Relaxed structures from a DFT study of an O vacancy near the interface of amorphous ZrO2 on amorphous Al2O3

They can include metastable forms and reference structures, such as a clean host or a free molecule. Learned potentials proposed many of the starting structures, and made any amorphous part.

A reaction's end (Al52HO157Zr40, charge +1), relaxed in r2SCAN:
250
Lattice="11 0 0 0 11 0 0 0 23.5601" pbc="T T T"
Al 3.303 7.107 0.015
O 0.731 4.482 0.11
Zr 0.048 6.527 0.128
Zr 4.633 2.269 0.422
Zr 1.146 9.443 0.353
O 2.359 0.131 0.545
O 9.645 3.075 0.493
O 3.737 5.383 0.508
O 7.132 7.245 0.511
Zr 8.141 1.829 0.811
Zr 4.508 9.963 0.952
O 10.12 8.239 1.091
Zr 8.087 8.88 1.105
O 1.708 7.535 1.202
O 4.415 7.749 1.334
O 7.493 4.935 1.489
O 8.575 10.959 1.487
O 0.891 1.888 1.645
Zr 5.378 5.755 1.821
O 6.309 9.765 1.78
O 4.373 1.102 2.001
O 5.041 3.688 1.987
Zr 0.066 3.751 2.147
O 10.282 5.791 2.079
O 0.855 9.757 2.387
O 3.425 9.879 2.646
Zr 2.138 0.569 2.74
O 7.029 1.704 2.654
O 1.664 4.272 3.071
Zr 3.057 7.914 3.123
Zr 10.764 7.934 3.066
O 8.498 8.97 3.186
Zr 8.355 5.273 3.257
O 4.014 6.142 3.338
O 6.729 6.638 3.32
Zr 7.396 10.819 3.35
O 9.509 3.494 3.524
Zr 5.152 2.438 3.62
O 1.411 6.949 3.75
O 3.28 1.619 4.119
O 7.017 4.018 4.272
O 9.402 6.866 4.318
O 0.968 0.771 4.458
O 8.89 0.527 4.563
Zr 2.603 5.121 4.611
O 4.391 3.975 4.682
O 6.241 9.647 4.666
Zr 7.459 7.899 4.823
O 0.025 8.909 4.893
O 3.502 8.45 5.03
Zr 8.33 2.523 5.096
O 6.365 1.59 5.213
Zr 10.556 10.745 5.515
O 1.809 3.485 5.647
O 7.362 6.167 5.923
Zr 2.311 1.493 5.986
Zr 5.769 4.79 6.012
O 8.774 8.915 6.035
O 1.389 6.017 6.139
Zr 10.562 7.234 6.228
Zr 4.687 9.518 6.15
O 4.106 0.446 6.269
O 10.074 2.172 6.301
O 9.994 5.22 6.328
O 4.015 5.941 6.423
H 6.412 8.355 6.648
O 7.606 3.495 6.751
O 1.31 10.895 6.793
Zr 0.602 4.17 7.137
O 4.776 3.28 7.201
Zr 5.733 1.465 7.403
O 0.964 8.153 7.474
O 7.808 0.865 7.564
Zr 7.869 9.785 7.635
O 9.93 10.561 7.557
Zr 8.363 5.239 7.697
Zr 2.721 6.915 7.669
O 1.493 2.381 7.908
O 9.363 7.178 7.924
O 3.718 8.762 7.917
O 5.847 10.351 7.855
O 6.303 5.321 8.046
Zr 9.587 1.684 8.252
O 9.93 3.804 8.489
O 1.466 5.436 8.528
Zr 0.727 9.909 8.522
O 3.93 0.996 8.823
Zr 4.998 4.201 9.066
O 6.133 2.424 9.22
O 4.01 6.065 9.424
O 0.012 0.777 9.534
O 8.359 9.329 9.495
Zr 4.291 10.057 9.534
O 8.462 5.562 9.734
Zr 2.218 1.796 9.766
O 3.134 3.66 9.822
O 2.186 10.435 9.849
Zr 9.454 7.421 10.02
O 8.912 2.156 10.134
O 5.769 8.511 10.135
O 0.001 8.776 10.09
O 2.212 7.446 10.248
Zr 2.04 5.378 10.494
O 5.827 10.979 10.62
O 0.752 3.741 10.662
Zr 9.562 4.041 10.675
Zr 5.647 1.904 11.144
O 5.565 4.053 11.096
O 10.646 6.09 11.132
Zr 4.474 7.261 11.061
Zr 7.237 9.64 11.224
O 3.724 1.587 11.427
O 3.672 9.112 11.44
Zr 10.168 0.847 11.489
Zr 1.55 8.961 11.605
O 1.29 1.454 11.748
O 8.42 7.906 11.656
O 8.181 0.353 11.961
O 8.228 4.442 12.21
O 3.217 5.956 12.19
O 6.159 6.575 12.208
O 10.16 2.712 12.305
Al 6.507 4.84 12.305
O 10.939 10.121 12.323
Al 0.872 3.178 12.376
Al 2.747 1.232 12.897
Al 10.767 6.292 12.923
O 6.468 2.132 12.976
O 1.124 7.474 13.045
O 0.671 4.788 13.221
Al 7.515 7.37 13.159
O 6.886 9.125 13.187
O 2.113 10.48 13.393
O 2.224 2.907 13.537
Al 8.102 1.354 13.557
O 9.091 6.336 13.706
O 4.25 0.65 13.819
Al 2.756 6.603 13.817
O 9.8 0.742 13.879
O 6.602 4.65 14.07
O 3.552 8.205 14.148
Al 0.318 10.689 14.08
Al 8.388 4.561 14.166
Al 5.608 1.544 14.438
Al 3.575 10.026 14.431
O 8.632 2.83 14.499
O 4.373 5.886 14.667
O 7.016 0.48 14.751
Al 1.525 4.081 14.843
O 6.766 7.329 14.923
Al 6.841 9.713 14.866
O 0.848 1.205 15.081
Al 10.214 2.126 15.111
O 1.945 5.827 15.248
Al 4.903 7.552 15.2
Al 5.386 4.636 15.325
O 10.817 9.64 15.405
O 10.829 3.831 15.494
O 5.173 9.504 15.468
O 5.203 2.841 15.577
O 8.227 9.179 15.824
O 8.421 5.215 15.98
O 3.047 10.791 15.95
Al 8.204 7.308 16.093
Al 2.183 1.331 16.226
O 2.389 3.188 16.167
O 9.981 7.075 16.383
O 9.633 1.213 16.518
Al 9.322 10.412 16.548
Al 10.237 5.183 16.61
Al 0.056 8.448 16.684
O 4.324 7.367 16.867
Al 2.253 6.241 16.99
O 5.851 4.899 17.073
Al 4.351 10.298 17.165
Al 5.493 2.415 17.336
O 1.627 7.911 17.327
O 5.275 0.746 17.417
Al 7.64 4.653 17.515
O 0.713 5.489 17.536
O 7.237 2.846 17.55
O 7.363 7.17 17.686
Al 8.495 1.643 17.761
O 10.339 9.676 17.822
O 8.019 10.959 17.824
O 2.469 1.538 17.933
Al 2.522 3.379 17.958
Al 5.621 7.633 18.008
O 9.571 4.36 18.108
O 3.186 5.178 18.078
O 5.548 9.357 18.215
O 2.981 10.061 18.382
O 4.387 3.16 18.591
Al 4.896 4.983 18.635
Al 2.137 8.647 18.857
Al 6.91 10.209 18.925
O 1.156 3.53 19.131
Al 0.141 5.03 19.209
O 9.116 2.044 19.333
O 7.61 5.112 19.261
Al 2.678 0.49 19.433
O 5.329 6.586 19.37
Al 10.687 10.36 19.419
Al 8.003 6.945 19.47
O 0.848 0.614 19.733
O 9.731 6.846 19.665
O 7.647 8.814 19.747
Al 8.806 3.826 19.775
O 0.692 8.976 19.838
O 1.12 6.23 20.142
O 3.062 7.901 20.131
O 6.7 0.409 20.289
Al 0.985 2.285 20.373
O 5.344 4.42 20.438
O 2.737 1.973 20.473
Al 3.968 3.19 20.55
Al 0.011 7.543 20.592
O 9.443 10.766 20.579
Al 8.259 1.27 20.731
O 10.255 4.223 20.726
O 3.764 10.618 20.742
Al 2.692 6.29 20.957
O 7.837 3.039 21.076
Al 5.707 6.067 21.166
O 7.28 6.922 21.233
O 2.977 4.508 21.304
Al 3.967 8.865 21.349
Al 5.273 0.289 21.441
Al 7.242 8.668 21.46
O 5.056 2.216 21.582
Al 6.358 3.458 21.83
O 5.655 9.348 21.756
O 4.316 6.94 21.914
O 0.433 2.378 22.079
O 0.053 8.065 22.302
Al 9.526 10.612 22.325
O 8.461 0.995 22.509
Al 10.346 3.83 22.525
O 6.325 5.06 22.604
O 1.944 6.329 22.611
O 8.4 9.287 22.645
O 9.421 5.491 22.906
O 3.103 8.914 22.997
Al 2.482 4.525 23.07
O 0.056 10.941 23.091
O 5.142 0.378 23.226
O 2.753 2.757 23.411
Al 7.742 5.725 23.423
Al 1.278 1.504 23.46
O 6.58 2.7 23.497

A reaction's end (Al52HO157Zr40, charge +1), relaxed in r2SCAN:
250
Lattice="11 0 0 0 11 0 0 0 23.5601" pbc="T T T"
Al 3.335 7.104 0.015
O 0.747 4.487 0.103
Zr 0.069 6.533 0.117
Zr 1.162 9.441 0.338
Zr 4.626 2.247 0.415
O 2.361 0.133 0.539
O 9.653 3.107 0.482
O 3.76 5.369 0.504
O 7.194 7.285 0.474
Zr 8.138 1.888 0.791
Zr 4.537 9.961 0.971
O 10.136 8.233 1.085
Zr 8.125 8.907 1.081
O 1.709 7.545 1.21
O 4.448 7.723 1.345
O 8.591 0.021 1.443
O 7.483 4.948 1.454
O 0.88 1.879 1.633
Zr 5.383 5.708 1.833
O 6.349 9.773 1.765
O 4.403 1.057 1.993
O 5.03 3.65 2.009
Zr 0.097 3.746 2.142
O 10.325 5.805 2.072
O 0.821 9.777 2.368
O 3.4 9.85 2.632
Zr 2.095 0.534 2.732
O 7.059 1.781 2.665
O 1.687 4.247 3.078
Zr 3.135 7.875 3.137
Zr 10.832 7.91 3.051
Zr 8.407 5.324 3.195
O 8.577 9.068 3.172
O 6.788 6.69 3.306
Zr 7.48 10.898 3.307
O 4.063 6.076 3.352
O 9.532 3.524 3.506
Zr 5.107 2.367 3.622
O 1.481 6.92 3.732
O 3.247 1.578 4.1
O 9.4 6.875 4.309
O 7.132 4.203 4.374
O 0.942 0.759 4.462
O 8.906 0.595 4.614
Zr 2.603 5.108 4.637
O 6.256 9.805 4.588
O 4.396 3.917 4.691
Zr 7.463 8.06 4.713
O 0.09 8.865 4.874
O 3.622 8.366 5.016
Zr 8.363 2.61 5.124
O 6.359 1.745 5.244
Zr 10.562 10.678 5.498
O 1.812 3.465 5.658
Zr 2.322 1.463 6
Zr 5.733 4.675 6.049
O 8.847 8.909 6.009
O 1.329 5.995 6.119
O 7.178 6.375 6.102
Zr 4.767 9.492 6.142
Zr 10.482 7.246 6.244
O 4.145 0.473 6.254
O 10.069 2.324 6.353
O 9.904 5.244 6.368
O 3.968 5.867 6.436
H 6.717 7.072 6.668
O 7.574 3.551 6.793
O 1.317 10.862 6.778
Zr 0.546 4.146 7.107
O 4.739 3.263 7.241
Zr 5.716 1.441 7.413
O 0.907 8.132 7.485
O 9.936 10.583 7.531
O 7.798 0.88 7.553
Zr 7.865 9.773 7.627
Zr 2.686 6.895 7.659
Zr 8.347 5.22 7.812
O 1.453 2.366 7.913
O 3.698 8.733 7.904
O 5.839 10.333 7.871
O 9.269 7.195 7.958
O 6.27 5.307 8.101
Zr 9.569 1.684 8.267
O 9.893 3.828 8.54
O 1.43 5.415 8.517
Zr 0.709 9.903 8.523
O 3.889 0.972 8.809
Zr 4.96 4.183 9.112
O 6.1 2.402 9.245
O 3.971 6.052 9.432
O 10.989 0.759 9.544
O 8.346 9.345 9.513
Zr 4.267 10.03 9.515
Zr 2.2 1.782 9.763
O 3.093 3.652 9.836
O 8.433 5.568 9.81
O 2.166 10.419 9.852
Zr 9.433 7.444 10.045
O 8.903 2.15 10.147
O 5.755 8.491 10.136
O 10.98 8.785 10.1
O 2.175 7.445 10.24
Zr 1.998 5.386 10.487
O 5.786 10.96 10.626
O 0.721 3.745 10.68
Zr 9.556 4.036 10.716
O 5.543 4.037 11.124
O 10.638 6.1 11.145
Zr 4.459 7.245 11.064
Zr 5.646 1.88 11.169
Zr 7.208 9.639 11.224
O 3.715 1.587 11.424
O 3.656 9.093 11.437
Zr 10.148 0.835 11.5
Zr 1.538 8.957 11.606
O 1.278 1.451 11.748
O 8.404 7.916 11.678
O 8.151 0.36 11.969
O 8.215 4.428 12.242
O 3.19 5.959 12.19
O 6.145 6.564 12.216
O 10.15 2.697 12.327
Al 6.492 4.829 12.326
O 10.927 10.117 12.333
Al 0.864 3.172 12.384
Al 2.74 1.232 12.894
Al 10.754 6.295 12.937
O 6.46 2.142 13.001
O 1.111 7.477 13.057
O 0.651 4.785 13.23
Al 7.494 7.371 13.167
O 6.856 9.125 13.191
O 2.106 10.481 13.393
O 2.218 2.907 13.539
Al 8.088 1.355 13.573
O 9.075 6.341 13.717
O 4.247 0.649 13.813
Al 2.74 6.608 13.818
O 9.783 0.732 13.891
O 6.589 4.65 14.091
Al 0.311 10.688 14.084
Al 8.375 4.559 14.182
O 3.542 8.207 14.152
Al 3.566 10.028 14.431
Al 5.596 1.544 14.452
O 8.622 2.828 14.518
O 4.358 5.885 14.67
O 7.003 0.479 14.766
Al 1.514 4.085 14.844
O 6.752 7.331 14.93
Al 6.829 9.712 14.87
O 0.842 1.209 15.076
Al 10.207 2.126 15.114
Al 4.89 7.552 15.201
Al 5.366 4.635 15.335
O 1.932 5.831 15.251
O 10.816 9.642 15.41
O 10.821 3.831 15.502
O 5.162 9.505 15.476
O 5.186 2.839 15.591
O 8.223 9.179 15.818
O 3.046 10.801 15.948
O 8.415 5.221 15.985
Al 8.202 7.308 16.087
Al 2.176 1.337 16.223
O 2.38 3.194 16.166
O 9.978 7.076 16.384
O 9.639 1.214 16.524
Al 9.318 10.414 16.545
Al 10.233 5.187 16.614
Al 0.051 8.449 16.688
O 4.315 7.365 16.869
Al 2.248 6.246 16.99
O 5.843 4.905 17.078
Al 4.348 10.299 17.163
Al 5.487 2.414 17.346
O 1.623 7.915 17.329
O 5.273 0.745 17.433
Al 7.63 4.662 17.517
O 0.709 5.496 17.541
O 7.23 2.853 17.553
O 7.362 7.175 17.682
Al 8.492 1.651 17.756
O 10.327 9.673 17.823
O 8.012 10.967 17.815
O 2.463 1.542 17.931
Al 2.514 3.384 17.956
Al 5.619 7.634 18.002
O 9.566 4.369 18.11
O 3.179 5.181 18.079
O 5.545 9.356 18.215
O 2.979 10.065 18.379
O 4.378 3.163 18.593
Al 4.887 4.988 18.636
Al 2.139 8.651 18.858
Al 6.906 10.216 18.917
O 1.151 3.536 19.13
Al 0.137 5.039 19.212
O 9.116 2.056 19.326
O 7.606 5.127 19.261
Al 2.675 0.493 19.429
O 5.324 6.592 19.367
Al 10.682 10.364 19.413
Al 8.013 6.959 19.46
O 0.845 0.616 19.725
O 9.74 6.851 19.661
O 7.659 8.826 19.736
Al 8.8 3.836 19.769
O 0.692 8.983 19.833
O 3.06 7.906 20.136
O 1.122 6.231 20.154
O 6.698 0.417 20.281
Al 0.979 2.286 20.366
O 5.335 4.426 20.432
O 2.731 1.973 20.471
Al 3.961 3.19 20.542
Al 0.018 7.55 20.589
O 9.441 10.785 20.57
Al 8.251 1.286 20.717
O 10.249 4.23 20.722
O 3.76 10.618 20.741
Al 2.699 6.293 20.959
O 7.817 3.051 21.056
Al 5.718 6.078 21.149
O 7.293 6.936 21.225
O 2.976 4.509 21.302
Al 3.976 8.867 21.349
Al 5.271 0.29 21.431
Al 7.258 8.684 21.452
O 5.048 2.216 21.575
O 5.666 9.353 21.737
Al 6.343 3.471 21.816
O 4.329 6.943 21.91
O 0.434 2.386 22.072
O 0.081 8.074 22.298
Al 9.534 10.656 22.316
O 8.472 1.038 22.494
Al 10.358 3.844 22.516
O 6.335 5.077 22.582
O 1.969 6.334 22.62
O 8.418 9.322 22.628
O 9.438 5.507 22.895
O 3.132 8.911 23.01
Al 2.494 4.523 23.066
O 0.072 10.948 23.074
O 5.141 0.37 23.216
Al 1.276 1.499 23.448
O 2.752 2.753 23.411
Al 7.752 5.752 23.388
O 6.556 2.721 23.486

A reaction's end (Al52HO157Zr40, charge +1), relaxed in HSE06:
250
Lattice="11 0 0 0 11 0 0 0 23.5601" pbc="T T T"
O 0.704 4.491 0.148
Al 3.285 7.115 0.05
Zr 0.02 6.532 0.163
Zr 4.611 2.241 0.435
Zr 1.101 9.443 0.375
O 9.61 3.072 0.512
O 3.728 5.392 0.539
O 7.123 7.257 0.496
O 2.297 0.13 0.579
Zr 8.109 1.818 0.808
Zr 4.46 9.966 1.003
O 10.082 8.246 1.088
Zr 8.05 8.888 1.066
O 1.662 7.542 1.246
O 4.368 7.747 1.394
O 7.424 4.963 1.524
O 8.523 10.957 1.461
O 0.858 1.915 1.673
O 6.282 9.764 1.75
Zr 5.324 5.749 1.88
O 4.349 1.069 2.006
O 4.99 3.667 2.017
O 10.218 5.803 2.096
Zr 0.025 3.775 2.162
O 0.774 9.773 2.389
O 6.968 1.674 2.639
O 3.337 9.858 2.667
Zr 2.069 0.561 2.757
O 1.6 4.31 3.114
Zr 10.662 8.018 3.088
O 8.47 8.954 3.144
Zr 2.966 7.909 3.169
Zr 8.32 5.308 3.27
Zr 7.366 10.796 3.332
O 3.931 6.136 3.361
O 6.687 6.653 3.355
O 9.472 3.531 3.522
Zr 5.126 2.407 3.626
O 1.278 7.037 3.855
O 3.242 1.607 4.109
O 7.003 4.026 4.259
O 8.894 0.594 4.4
O 9.366 6.907 4.365
O 0.933 0.722 4.461
Zr 2.643 5.034 4.624
O 6.147 9.621 4.585
O 4.406 3.953 4.711
Zr 7.465 7.925 4.838
Zr 8.313 2.518 5.043
O 10.918 8.943 4.954
O 3.461 8.444 5.055
O 6.363 1.602 5.227
Zr 10.417 10.799 5.554
O 1.81 3.44 5.67
O 7.402 6.177 5.913
O 8.57 9.301 5.883
Zr 2.262 1.44 5.959
Zr 5.833 4.777 6.027
Zr 10.835 7.171 6.15
Zr 4.682 9.527 6.107
O 1.564 5.971 6.176
O 4.07 0.443 6.279
O 10.02 1.984 6.27
O 10.169 5.197 6.317
O 4.143 5.944 6.47
H 6.402 8.353 6.617
O 7.729 3.542 6.694
O 1.248 10.885 6.786
O 4.861 3.295 7.218
Zr 0.724 4.163 7.225
Zr 5.708 1.45 7.441
O 1.102 8.133 7.464
O 7.78 0.875 7.645
Zr 8.481 5.278 7.599
Zr 7.842 9.82 7.643
O 9.911 10.532 7.613
Zr 2.86 6.912 7.698
O 9.473 7.241 7.775
O 5.834 10.341 7.823
O 1.548 2.344 7.915
O 3.795 8.748 7.92
O 6.417 5.284 8.043
Zr 9.595 1.665 8.261
O 10.017 3.763 8.447
Zr 0.739 9.897 8.497
O 1.556 5.46 8.552
O 3.992 0.99 8.856
Zr 5.091 4.223 9.069
O 6.153 2.421 9.227
O 0.026 0.763 9.534
O 4.088 6.064 9.457
O 8.368 9.257 9.483
Zr 4.324 10.044 9.535
O 8.589 5.581 9.624
Zr 2.269 1.787 9.776
O 3.205 3.644 9.8
O 2.213 10.428 9.798
Zr 9.492 7.432 9.96
O 8.961 2.184 10.129
O 0.059 8.742 10.067
O 5.774 8.516 10.156
O 2.294 7.424 10.292
Zr 2.134 5.354 10.503
O 5.873 10.969 10.611
O 0.82 3.757 10.659
Zr 9.615 4.061 10.651
Zr 5.646 1.889 11.126
O 5.607 4.033 11.093
O 10.657 6.087 11.118
Zr 4.484 7.288 11.098
Zr 7.284 9.62 11.21
O 3.735 1.572 11.436
O 3.682 9.138 11.437
Zr 10.205 0.866 11.481
O 8.46 7.879 11.618
Zr 1.573 8.957 11.595
O 1.319 1.46 11.733
O 8.234 0.332 11.928
O 8.26 4.461 12.158
O 3.259 5.934 12.203
O 6.185 6.572 12.197
O 10.198 2.735 12.272
Al 6.541 4.84 12.287
O 10.977 10.131 12.3
Al 0.903 3.186 12.372
Al 2.757 1.225 12.907
O 6.483 2.097 12.945
Al 10.793 6.287 12.896
O 1.149 7.472 13.023
Al 7.56 7.355 13.133
O 0.706 4.793 13.222
O 6.949 9.11 13.164
O 2.126 10.48 13.402
Al 8.119 1.336 13.526
O 2.228 2.893 13.549
O 9.12 6.321 13.694
O 4.258 0.65 13.828
O 9.83 0.755 13.846
Al 2.774 6.59 13.821
O 6.631 4.643 14.047
Al 8.416 4.561 14.148
O 3.57 8.197 14.134
Al 0.33 10.686 14.074
Al 5.633 1.531 14.422
Al 3.59 10.023 14.437
O 8.649 2.826 14.455
O 7.038 0.459 14.72
O 4.398 5.883 14.664
Al 6.857 9.689 14.845
Al 1.526 4.075 14.851
O 6.789 7.338 14.908
O 0.847 1.196 15.095
Al 10.218 2.123 15.098
Al 4.918 7.55 15.194
Al 5.414 4.632 15.308
O 1.962 5.82 15.255
O 5.186 9.5 15.441
O 10.812 9.642 15.4
O 10.825 3.833 15.49
O 5.229 2.837 15.554
O 8.228 9.179 15.836
O 8.424 5.21 15.977
O 3.056 10.787 15.956
Al 8.204 7.312 16.098
Al 2.183 1.326 16.232
O 2.383 3.178 16.176
O 9.976 7.079 16.39
O 9.608 1.217 16.498
Al 10.228 5.182 16.616
Al 9.317 10.418 16.55
Al 0.05 8.456 16.686
O 4.338 7.37 16.856
Al 2.234 6.235 16.998
O 5.845 4.887 17.066
Al 4.344 10.309 17.177
Al 5.488 2.428 17.324
O 1.616 7.908 17.341
O 5.272 0.756 17.413
O 7.233 2.852 17.541
Al 7.632 4.659 17.516
O 0.697 5.489 17.546
O 7.357 7.156 17.685
Al 8.485 1.649 17.754
O 10.348 9.697 17.818
O 8.018 10.966 17.829
O 2.451 1.532 17.941
Al 2.513 3.374 17.968
Al 5.619 7.635 18.006
O 9.561 4.368 18.118
O 3.171 5.175 18.076
O 5.543 9.361 18.204
O 2.969 10.06 18.395
O 4.377 3.163 18.584
Al 4.88 4.984 18.628
Al 2.119 8.649 18.876
Al 6.899 10.218 18.919
O 1.145 3.534 19.144
Al 0.124 5.031 19.224
O 9.092 2.049 19.33
O 7.593 5.108 19.261
Al 2.656 0.493 19.444
O 5.306 6.585 19.363
Al 10.673 10.367 19.427
Al 7.991 6.94 19.472
O 9.716 6.837 19.689
O 7.638 8.819 19.727
O 0.833 0.62 19.754
Al 8.785 3.825 19.779
O 0.662 8.973 19.846
O 1.102 6.222 20.173
O 3.025 7.905 20.165
O 6.674 0.405 20.293
Al 0.973 2.295 20.392
O 5.311 4.426 20.44
O 2.724 1.983 20.472
Al 3.946 3.203 20.568
Al 10.995 7.538 20.612
O 9.425 10.781 20.579
Al 8.23 1.273 20.724
O 10.233 4.207 20.743
O 3.726 10.618 20.759
Al 2.67 6.293 20.998
O 7.803 3.033 21.067
Al 5.686 6.07 21.164
O 7.247 6.937 21.21
O 2.957 4.511 21.343
Al 5.24 0.278 21.447
Al 7.217 8.679 21.433
Al 3.937 8.868 21.375
O 5.03 2.219 21.6
O 5.631 9.352 21.73
Al 6.336 3.454 21.837
O 4.293 6.941 21.933
O 0.427 2.388 22.105
O 0.046 8.048 22.326
Al 9.498 10.627 22.322
O 8.438 1.01 22.507
Al 10.323 3.833 22.549
O 6.331 5.06 22.587
O 8.373 9.298 22.62
O 1.925 6.328 22.656
O 9.4 5.489 22.937
O 3.086 8.918 23.039
Al 2.466 4.53 23.106
O 0.022 10.931 23.103
O 5.066 0.356 23.23
O 2.74 2.762 23.45
Al 1.249 1.519 23.494
O 6.545 2.692 23.511
Al 7.716 5.717 23.454
